Relaxed surfaces of MnCo5Ge2 (I4/mmm)

Miller indices refer to the conventional cell with roughly a = 4.0 Å, c = 11.2 Å. A slab's termination, or an adsorbate's site, needn't be the most stable one. Unless it was free, the lattice is the bulk crystal's, which may come from another functional.

A (100) slab (25 Co, 10 Ge and 5 Mn atoms, net moment 55.4 μB), relaxed in r2SCAN:
40
Lattice="4.0976 0 0 0 11.1587 0 0 0 22.4751" pbc="T T F"
Ge 0 2.851 6.887
Ge 0 8.307 6.887
Mn 0 0 7.053
Co 2.049 4.248 7.181
Co 2.049 6.911 7.181
Co 2.049 1.534 7.305
Co 0 5.579 7.27
Co 2.049 9.625 7.305
Co 2.049 0 9.101
Co 0 1.385 9.171
Ge 2.049 2.816 9.24
Co 0 4.145 9.213
Mn 2.049 5.579 9.206
Co 0 7.014 9.213
Ge 2.049 8.343 9.24
Co 0 9.774 9.171
Mn 0 0 11.238
Co 2.049 1.384 11.238
Ge 0 2.757 11.238
Co 2.049 4.174 11.238
Co 0 5.579 11.238
Co 2.049 6.984 11.238
Ge 0 8.402 11.238
Co 2.049 9.775 11.238
Ge 2.049 2.816 13.235
Ge 2.049 8.343 13.235
Co 0 1.385 13.304
Co 0 4.145 13.262
Mn 2.049 5.579 13.269
Co 0 7.014 13.262
Co 0 9.774 13.304
Co 2.049 0 13.374
Co 2.049 1.534 15.171
Co 0 5.579 15.205
Co 2.049 9.625 15.171
Co 2.049 4.248 15.294
Co 2.049 6.911 15.294
Mn 0 0 15.422
Ge 0 2.851 15.588
Ge 0 8.307 15.588

A (114) slab (30 Co, 12 Ge and 6 Mn atoms, net moment 64.6 μB), relaxed in r2SCAN:
48
Lattice="5.7948 0 0 2.8974 8.0442 0 0 0 24.3404" pbc="T T F"
Ge 5.795 5.735 7.028
Ge 2.897 5.803 6.977
Mn 5.795 1.77 7.053
Co 4.376 7.748 7.238
Co 7.214 7.748 7.238
Co 2.897 1.711 7.319
Co 1.532 3.802 7.271
Co 4.262 3.802 7.271
Ge 5.795 3.747 9.126
Co 2.897 7.692 9.108
Co 1.395 1.694 9.195
Co 4.4 1.694 9.195
Ge 2.897 3.732 9.191
Co 4.347 5.727 9.197
Co 7.242 5.727 9.197
Mn 5.795 7.74 9.186
Ge 2.897 1.632 11.164
Ge 5.795 1.637 11.184
Co 1.447 3.636 11.152
Co 4.348 3.636 11.152
Co 5.795 5.647 11.166
Mn 2.897 5.654 11.179
Co 4.342 7.672 11.187
Co 7.247 7.672 11.187
Co 1.445 1.546 13.154
Co 4.35 1.546 13.154
Co 2.897 3.57 13.175
Mn 5.795 3.563 13.162
Co 4.345 5.582 13.189
Co 7.245 5.582 13.189
Ge 2.897 7.581 13.156
Ge 5.795 7.585 13.177
Co 1.45 3.491 15.143
Co 4.345 3.491 15.143
Ge 5.795 5.485 15.149
Co 4.292 7.523 15.146
Co 7.298 7.523 15.146
Mn 2.897 1.478 15.155
Co 5.795 1.525 15.232
Ge 2.897 5.47 15.215
Co 5.795 7.507 17.021
Co 1.479 1.47 17.102
Co 4.316 1.47 17.102
Co 4.43 5.415 17.07
Co 7.16 5.415 17.07
Ge 2.897 3.482 17.312
Mn 2.897 7.447 17.288
Ge 5.795 3.415 17.363

A (001) slab (10 Co, 4 Ge and 2 Mn atoms, net moment 22.7 μB), relaxed in r2SCAN:
16
Lattice="4.0976 0 0 0 4.0976 0 0 0 25.4559" pbc="T T F"
Ge 0 0 7.34
Co 2.049 0 8.576
Co 0 2.049 8.576
Co 2.049 2.049 9.879
Mn 0 0 9.967
Co 2.049 0 11.334
Co 0 2.049 11.334
Ge 0 0 12.74
Ge 2.049 2.049 12.716
Co 2.049 0 14.122
Co 0 2.049 14.122
Mn 2.049 2.049 15.489
Co 0 0 15.577
Co 2.049 0 16.88
Co 0 2.049 16.88
Ge 2.049 2.049 18.116

A (113) slab (45 Co, 18 Ge and 9 Mn atoms, net moment 101.2 μB), relaxed in r2SCAN with the first 28 atoms held:
72
Lattice="5.7948 0 0 2.8974 14.1447 0 0 0 24.2838" pbc="T T F"
Mn 2.897 0.841 10.287
Co 5.795 0.841 10.287
Co 4.346 12.99 10.569
Co 7.244 12.99 10.569
Ge 2.897 10.997 10.853
Ge 5.795 11.011 10.863
Co 4.346 9.018 11.147
Co 7.244 9.018 11.147
Mn 2.897 7.023 11.429
Co 5.795 7.023 11.429
Co 1.449 5.027 11.712
Co 4.346 5.027 11.712
Ge 2.897 3.048 12.006
Ge 5.795 3.035 11.996
Co 1.449 1.055 12.29
Co 4.346 1.055 12.29
Mn 2.897 13.205 12.572
Co 5.795 13.205 12.572
Co 4.346 11.209 12.854
Co 7.244 11.209 12.854
Ge 2.897 9.23 13.149
Ge 5.795 9.217 13.138
Co 4.346 7.237 13.433
Co 7.244 7.237 13.433
Co 2.897 5.242 13.715
Mn 5.795 5.242 13.715
Co 1.449 3.247 13.997
Co 4.346 3.247 13.997
Ge 2.897 6.572 7.347
Co 4.314 8.536 7.287
Co 7.275 8.536 7.287
Ge 5.795 6.57 7.373
Co 1.53 4.633 7.831
Co 4.265 4.633 7.831
Mn 5.795 2.621 7.9
Co 2.897 2.583 8.154
Co 1.461 0.615 8.36
Co 4.334 0.615 8.36
Ge 5.795 12.742 8.511
Ge 2.897 12.775 8.489
Co 4.309 10.764 8.861
Co 7.281 10.764 8.861
Co 2.897 8.792 9.11
Mn 5.795 8.804 9.156
Co 1.44 6.81 9.49
Co 4.355 6.81 9.49
Ge 2.897 4.846 9.748
Ge 5.795 4.833 9.665
Co 1.409 2.841 10.035
Co 4.386 2.841 10.035
Ge 5.795 1.226 14.253
Ge 2.897 1.269 14.349
Co 4.357 13.423 14.533
Co 7.232 13.423 14.533
Mn 5.795 11.451 14.834
Co 2.897 11.486 14.875
Co 4.316 9.434 15.117
Co 7.274 9.434 15.117
Co 1.47 5.451 15.631
Co 4.325 5.451 15.631
Ge 2.897 7.442 15.557
Ge 5.795 7.432 15.562
Co 5.795 3.526 15.875
Mn 2.897 3.441 16.119
Co 1.338 1.463 16.178
Co 4.456 1.463 16.178
Co 4.324 11.761 16.745
Co 7.266 11.761 16.745
Ge 5.795 13.751 16.688
Ge 2.897 13.722 16.831
Co 5.795 9.88 16.895
Mn 2.897 9.724 17.155

A (215) slab (40 Co, 16 Ge and 8 Mn atoms, net moment 89 μB), relaxed in r2SCAN with the first 24 atoms held:
64
Lattice="8.5501 0 0 -3.6408 7.7362 0 0 0 25.4292" pbc="T T F"
Co 0 5.426 10.681
Co 2.387 6.081 10.861
Ge 4.76 6.746 11.029
Co -1.405 7.402 11.208
Mn 4.623 0.322 11.389
Co 7.009 0.978 11.569
Ge 0.844 1.635 11.748
Co 3.218 2.299 11.916
Co 5.605 2.954 12.097
Co -0.559 3.61 12.278
Ge 1.815 4.274 12.445
Co 4.2 4.931 12.624
Mn -1.964 5.587 12.805
Co 0.423 6.242 12.986
Ge 2.808 6.899 13.164
Co -3.369 7.563 13.332
Co 2.659 0.483 13.513
Co 5.046 1.139 13.694
Ge 7.419 1.803 13.862
Co 1.254 2.46 14.04
Mn 3.641 3.115 14.221
Co 6.028 3.771 14.402
Ge -0.138 4.428 14.581
Co 2.236 5.092 14.749
Mn -0.047 0.124 7.165
Co 2.46 0.882 7.542
Ge 4.892 1.149 7.457
Co 7.107 2.053 7.84
Co 0.914 2.632 8.039
Co 3.341 3.167 8.112
Ge 5.661 3.978 8.067
Mn 1.98 5.28 8.429
Co -0.464 4.544 8.466
Ge -1.782 6.58 8.722
Co 4.391 5.971 8.81
Co 0.546 7.202 9.127
Co 6.533 0.149 9.158
Co 0.41 0.772 9.487
Ge 2.837 1.481 9.721
Co 5.19 2.146 9.845
Mn -0.977 2.787 10.028
Co 1.427 3.512 10.195
Ge 3.832 4.116 10.305
Co 6.182 4.791 10.508
Co 4.664 5.726 14.966
Co -1.551 6.414 15.079
Ge 0.809 7.042 15.325
Co 3.196 7.639 15.406
Mn 0.671 0.669 15.608
Co 3.064 1.286 15.751
Ge 5.424 1.949 15.873
Co -0.698 2.712 16.293
Co 1.715 3.337 16.393
Co 4.089 3.958 16.497
Co 0.201 5.249 16.816
Ge -2.132 4.59 16.88
Mn 2.651 5.886 17.193
Co 5.108 6.614 17.16
Co 4.898 0.291 17.497
Co 7.295 0.721 17.538
Ge -1.09 7.303 17.522
Co 1.008 1.497 17.816
Ge 3.305 2.314 18.132
Co 5.819 2.524 18.088

A (215) slab (40 Co, 16 Ge and 8 Mn atoms, net moment 88.1 μB), relaxed in r2SCAN with the first 24 atoms held:
64
Lattice="8.5501 0 0 -3.6408 7.7362 0 0 0 25.442" pbc="T T F"
Co 3.218 7.724 10.681
Mn 0.695 0.644 10.861
Co 3.082 1.3 11.042
Ge 5.467 1.957 11.221
Co -0.71 2.621 11.389
Co 1.677 3.276 11.569
Co 4.064 3.932 11.75
Ge -2.113 4.596 11.918
Co 0.272 5.253 12.097
Mn 2.659 5.909 12.278
Co 5.046 6.564 12.458
Ge -1.12 7.221 12.637
Co 4.895 0.149 12.805
Co 7.282 0.805 12.986
Co 1.118 1.461 13.166
Ge 3.492 2.125 13.334
Co 5.877 2.782 13.513
Mn -0.287 3.437 13.694
Co 2.1 4.093 13.875
Ge 4.485 4.75 14.053
Co -1.692 5.414 14.221
Co 0.695 6.07 14.402
Co 3.082 6.725 14.583
Ge -3.094 7.39 14.751
Co 3.317 2.184 7.334
Co 5.586 3.035 7.583
Ge 1.835 4.161 7.568
Co -0.491 3.663 7.69
Co 4.139 4.92 7.936
Mn -1.951 5.642 7.948
Ge 2.827 6.956 8.199
Co 0.482 6.242 8.286
Co -3.355 7.514 8.657
Co 2.647 0.429 8.803
Co 5.027 1.083 8.87
Ge 7.447 1.736 8.94
Co 1.254 2.371 9.19
Mn 3.639 3.111 9.482
Co 6.044 3.842 9.696
Ge -0.076 4.414 9.855
Co 2.254 5.097 9.981
Co 4.592 5.763 10.142
Co -1.543 6.387 10.349
Ge 0.873 7.055 10.51
Co 2.937 0.27 14.886
Mn 5.328 0.988 15.069
Co 7.702 1.61 15.244
Ge 1.506 2.306 15.41
Co 3.929 2.984 15.608
Co 6.342 3.572 15.834
Co 0.144 4.288 15.923
Ge 2.553 4.942 16.313
Co 4.941 5.576 16.309
Mn -1.226 6.252 16.65
Co 1.173 6.95 16.663
Co 1.004 0.536 16.907
Co 3.395 1.147 17.066
Ge 3.552 7.468 17.058
Co 5.773 1.734 17.291
Co 1.867 3.018 17.595
Ge -0.411 2.236 17.757
Co -1.645 4.217 17.947
Mn 4.347 3.698 17.956
Ge 0.591 5.151 18.244

A (314) slab (45 Co, 18 Ge and 9 Mn atoms, net moment 100 μB), relaxed in r2SCAN:
72
Lattice="6.2868 0 0 2.6707 12.6794 0 0 0 23.6887" pbc="T T F"
Ge 2.665 4.642 7.019
Ge 3.929 10.967 7.041
Mn 4.931 1.657 7.135
Co 4.558 6.215 7.248
Co 2.937 0.019 7.309
Co 6.881 3.401 7.401
Co 6.369 7.929 7.404
Co 2.044 9.504 7.361
Ge 2.517 7.26 8.033
Ge 1.08 1.146 8.181
Co 4.895 4.18 8.333
Co 6.828 5.754 8.307
Co 4.363 8.892 8.29
Mn 6.258 10.556 8.258
Co 8.213 12.152 8.327
Co 3.041 2.619 8.366
Co 3.617 0.516 9.47
Co 5.522 2.104 9.508
Co 3.025 5.33 9.523
Mn 4.971 6.868 9.509
Co 4.378 11.665 9.5
Ge 1.193 3.723 9.595
Co 6.863 8.526 9.601
Ge 2.526 10.076 9.557
Ge 7.417 6.394 10.632
Co 4.916 9.548 10.628
Ge 6.111 0.031 10.656
Co 1.704 1.601 10.653
Mn 3.624 3.197 10.686
Co 5.529 4.785 10.703
Co 3.026 7.935 10.653
Co 6.853 11.126 10.668
Co 4.202 1.079 11.826
Ge 6.098 2.668 11.823
Co 3.616 5.859 11.844
Co 5.511 7.426 11.835
Mn 4.952 12.199 11.844
Co 1.721 4.292 11.854
Ge 7.421 9.05 11.865
Co 3.031 10.64 11.863
Co 0.38 0.593 13.02
Co 4.206 3.784 13.036
Co 1.703 6.933 12.986
Mn 3.608 8.522 13.003
Co 5.528 10.118 13.035
Ge 7.408 11.688 13.033
Co 2.316 2.17 13.06
Ge 6.103 5.324 13.057
Ge 4.706 1.643 14.132
Co 6.656 3.193 14.088
Ge 6.039 7.995 14.094
Co 2.855 0.054 14.189
Mn 2.262 4.851 14.18
Co 4.207 6.389 14.166
Co 7.997 9.615 14.18
Co 3.615 11.203 14.219
Co 4.192 9.099 15.322
Mn 0.975 1.163 15.431
Co 2.869 2.827 15.399
Co 6.691 5.964 15.381
Co 2.337 7.538 15.355
Co 7.976 12.246 15.361
Ge 6.153 10.573 15.508
Ge 4.715 4.458 15.655
Co 5.189 2.214 16.328
Co 0.863 3.79 16.285
Co 6.638 8.318 16.287
Co 2.674 5.504 16.441
Co 4.296 11.699 16.379
Ge 3.303 0.752 16.648
Mn 2.301 10.062 16.554
Ge 4.568 7.076 16.67

A (217) slab (45 Co, 18 Ge and 9 Mn atoms, net moment 100.2 μB), relaxed in r2SCAN with the first 28 atoms held:
72
Lattice="8.5501 0 0 -0.9819 9.1096 0 0 0 24.9585" pbc="T T F"
Ge -0.138 5.514 10.454
Co 6.028 6.179 10.602
Mn 3.641 6.843 10.748
Co 1.254 7.508 10.894
Ge 7.419 8.172 11.042
Co 5.046 8.838 11.204
Co 3.641 0.392 11.349
Co 1.254 1.057 11.495
Ge 7.431 1.722 11.657
Co 5.046 2.387 11.805
Mn 2.659 3.051 11.951
Co 0.272 3.716 12.097
Ge 6.437 4.38 12.245
Co 4.064 5.046 12.406
Co 1.677 5.71 12.552
Co 7.84 6.374 12.698
Ge 5.467 7.04 12.859
Co 3.082 7.705 13.008
Mn 0.695 8.369 13.154
Co 6.859 9.033 13.299
Ge 5.456 0.588 13.448
Co 3.082 1.254 13.609
Co 0.695 1.918 13.755
Co 6.859 2.582 13.901
Ge 4.485 3.248 14.062
Co 2.1 3.913 14.21
Mn -0.287 4.577 14.356
Co 5.877 5.241 14.502
Mn 8.505 0.008 7.171
Ge 3.698 1.272 7.406
Co 6.079 0.658 7.456
Co 1.361 2.097 7.768
Co 7.481 2.597 7.9
Ge 2.814 4.046 7.917
Co 5.14 3.281 7.958
Mn 6.579 5.353 8.226
Co 0.447 4.567 8.318
Ge 1.759 6.691 8.489
Co 4.169 6.027 8.56
Co -0.586 7.322 8.897
Co 5.598 7.959 8.869
Ge 1.854 0.152 9.126
Co 3.233 8.593 9.094
Co 8.01 0.832 9.448
Mn 5.603 1.523 9.577
Co 3.228 2.173 9.739
Ge 0.853 2.855 9.899
Co 6.968 3.567 10.036
Co 4.575 4.2 10.089
Co 2.228 4.858 10.325
Ge 3.454 5.872 14.662
Co 1.1 6.566 14.787
Co 7.331 7.224 14.999
Co 4.927 7.823 15.046
Ge 2.503 8.553 15.175
Co 1.113 0.143 15.39
Mn 7.262 0.78 15.531
Co 4.807 1.518 15.811
Ge 2.479 2.165 16.049
Co 0.119 2.808 16.015
Co 6.312 3.451 16.116
Co 3.926 4.091 16.219
Co 7.748 5.428 16.544
Ge 1.562 4.737 16.601
Co 2.886 6.851 16.793
Mn 5.308 6.066 16.883
Co 6.738 8.128 17.144
Co 4.437 8.727 17.143
Ge 0.513 7.391 17.219
Co 3.049 0.155 17.377
Co 6.629 1.622 17.642
Ge 0.5 1.046 17.696

A (113) slab (45 Co, 18 Ge and 9 Mn atoms, net moment 99.5 μB), relaxed in r2SCAN:
72
Lattice="5.7948 0 0 2.8974 14.1447 0 0 0 24.5554" pbc="T T F"
Ge 5.795 2.33 7.322
Co 1.201 0.183 7.585
Co 4.593 0.183 7.585
Mn 5.795 12.36 7.632
Co 2.897 12.272 7.917
Ge 5.795 8.366 8.085
Co 4.327 10.331 8.099
Co 7.262 10.331 8.099
Ge 2.897 8.323 8.153
Mn 2.897 4.393 8.669
Co 1.366 6.434 8.65
Co 4.429 6.434 8.65
Co 5.795 4.394 8.86
Co 1.487 2.39 9.195
Co 4.308 2.39 9.195
Ge 2.897 0.443 9.256
Ge 5.795 0.425 9.574
Co 4.414 12.564 9.781
Co 7.176 12.564 9.781
Co 5.795 10.532 9.956
Mn 2.897 10.594 10.025
Co 4.34 8.602 10.315
Co 7.25 8.602 10.315
Ge 2.897 6.617 10.49
Ge 5.795 6.623 10.568
Co 1.49 4.605 10.815
Co 4.305 4.605 10.815
Co 2.897 2.619 11.126
Mn 5.795 2.636 11.115
Co 1.473 0.629 11.44
Co 4.322 0.629 11.44
Ge 2.897 12.76 11.728
Ge 5.795 12.8 11.771
Co 4.347 10.799 12.027
Co 7.243 10.799 12.027
Co 2.897 8.803 12.278
Mn 5.795 8.803 12.278
Co 1.448 6.807 12.528
Co 4.347 6.807 12.528
Ge 2.897 4.846 12.828
Ge 5.795 4.806 12.784
Co 1.425 2.832 13.115
Co 4.37 2.832 13.115
Mn 2.897 0.826 13.44
Co 5.795 0.842 13.429
Co 4.305 13.001 13.74
Co 7.285 13.001 13.74
Ge 5.795 10.983 13.988
Ge 2.897 10.989 14.066
Co 4.34 9.004 14.241
Co 7.25 9.004 14.241
Mn 2.897 7.012 14.531
Co 5.795 7.074 14.6
Co 1.381 5.042 14.774
Co 4.414 5.042 14.774
Ge 2.897 3.037 14.982
Ge 5.795 3.019 15.3
Co 1.41 1.071 15.36
Co 4.384 1.071 15.36
Co 5.795 13.212 15.696
Co 4.429 11.173 15.905
Co 7.161 11.173 15.905
Mn 2.897 13.213 15.886
Ge 2.897 9.283 16.402
Co 4.327 7.275 16.456
Co 7.262 7.275 16.456
Ge 5.795 9.24 16.471
Co 2.897 5.334 16.638
Mn 5.795 5.246 16.923
Co 1.696 3.278 16.971
Co 4.099 3.278 16.971
Ge 2.897 1.131 17.233

A (116) slab (35 Co, 14 Ge and 7 Mn atoms, net moment 77.3 μB), relaxed in r2SCAN:
56
Lattice="5.7948 0 0 0 10.3288 0 0 0 25.2213" pbc="T T F"
Ge 0 1.669 7.251
Co 1.532 3.5 7.619
Co 4.262 3.5 7.619
Mn 0 5.494 7.855
Co 2.897 5.375 8.127
Ge 2.897 9.447 8.442
Co 1.556 7.434 8.456
Co 4.239 7.434 8.456
Ge 0 9.342 8.589
Co 1.471 0.998 9.085
Co 4.324 0.998 9.085
Co 0 3 9.4
Mn 2.897 3.006 9.502
Co 1.395 4.979 9.949
Co 4.399 4.979 9.949
Ge 0 6.983 10.236
Ge 2.897 6.98 10.334
Co 1.446 8.954 10.679
Co 4.349 8.954 10.679
Co 2.897 0.549 10.995
Mn 0 0.591 10.997
Co 1.453 2.534 11.447
Co 4.342 2.534 11.447
Ge 2.897 4.512 11.826
Ge 0 4.507 11.863
Co 1.44 6.494 12.243
Co 4.355 6.494 12.243
Co 0 8.466 12.611
Mn 2.897 8.466 12.611
Co 1.44 0.109 12.979
Co 4.355 0.109 12.979
Ge 0 2.096 13.359
Ge 2.897 2.091 13.395
Co 1.453 4.069 13.774
Co 4.342 4.069 13.774
Mn 0 6.012 14.224
Co 2.897 6.054 14.227
Co 1.446 7.978 14.542
Co 4.349 7.978 14.542
Ge 2.897 9.952 14.888
Ge 0 9.949 14.986
Co 1.395 1.624 15.272
Co 4.399 1.624 15.272
Mn 2.897 3.597 15.719
Co 0 3.603 15.821
Co 1.471 5.606 16.137
Co 4.324 5.606 16.137
Ge 0 7.59 16.632
Ge 2.897 7.485 16.78
Co 1.556 9.498 16.765
Co 4.239 9.498 16.765
Co 2.897 1.228 17.094
Mn 0 1.109 17.367
Co 1.532 3.103 17.602
Co 4.262 3.103 17.602
Ge 0 4.934 17.97

A (101) slab (30 Co, 12 Ge and 6 Mn atoms, net moment 68.4 μB), relaxed in r2SCAN:
48
Lattice="4.0976 0 0 0 11.8873 0 0 0 25.8193" pbc="T T F"
Mn 0 0.098 7.201
Co 2.049 1.449 7.918
Ge 0 2.783 7.856
Co 0 7.333 7.853
Ge 2.049 8.762 7.887
Co 2.049 4.002 8.56
Co 0 9.898 8.598
Co 2.049 11.187 8.958
Co 0 5.212 9.051
Co 2.049 6.546 9.31
Co 0 0.636 9.584
Ge 2.049 1.938 10.14
Ge 0 7.897 10.114
Co 0 3.201 10.499
Co 2.049 9.148 10.47
Mn 2.049 4.559 10.951
Mn 0 10.484 10.969
Co 0 5.852 11.451
Co 2.049 11.778 11.476
Ge 2.049 7.151 11.921
Ge 0 1.206 11.972
Co 2.049 2.534 12.446
Co 0 8.45 12.45
Co 0 3.842 12.906
Co 2.049 9.752 12.914
Co 2.049 5.144 13.37
Co 0 11.06 13.373
Ge 2.049 0.5 13.847
Ge 0 6.442 13.898
Co 0 1.815 14.344
Co 2.049 7.742 14.368
Mn 2.049 3.11 14.85
Mn 0 9.035 14.869
Co 0 4.446 15.349
Co 2.049 10.392 15.32
Ge 2.049 5.697 15.705
Ge 0 11.656 15.679
Co 2.049 1.07 16.235
Co 0 7.047 16.509
Co 2.049 8.382 16.769
Co 0 2.407 16.861
Co 2.049 3.695 17.222
Co 0 9.592 17.26
Co 0 0.257 17.901
Ge 0 4.832 17.932
Co 2.049 6.26 17.967
Ge 2.049 10.811 17.963
Mn 2.049 1.609 18.618
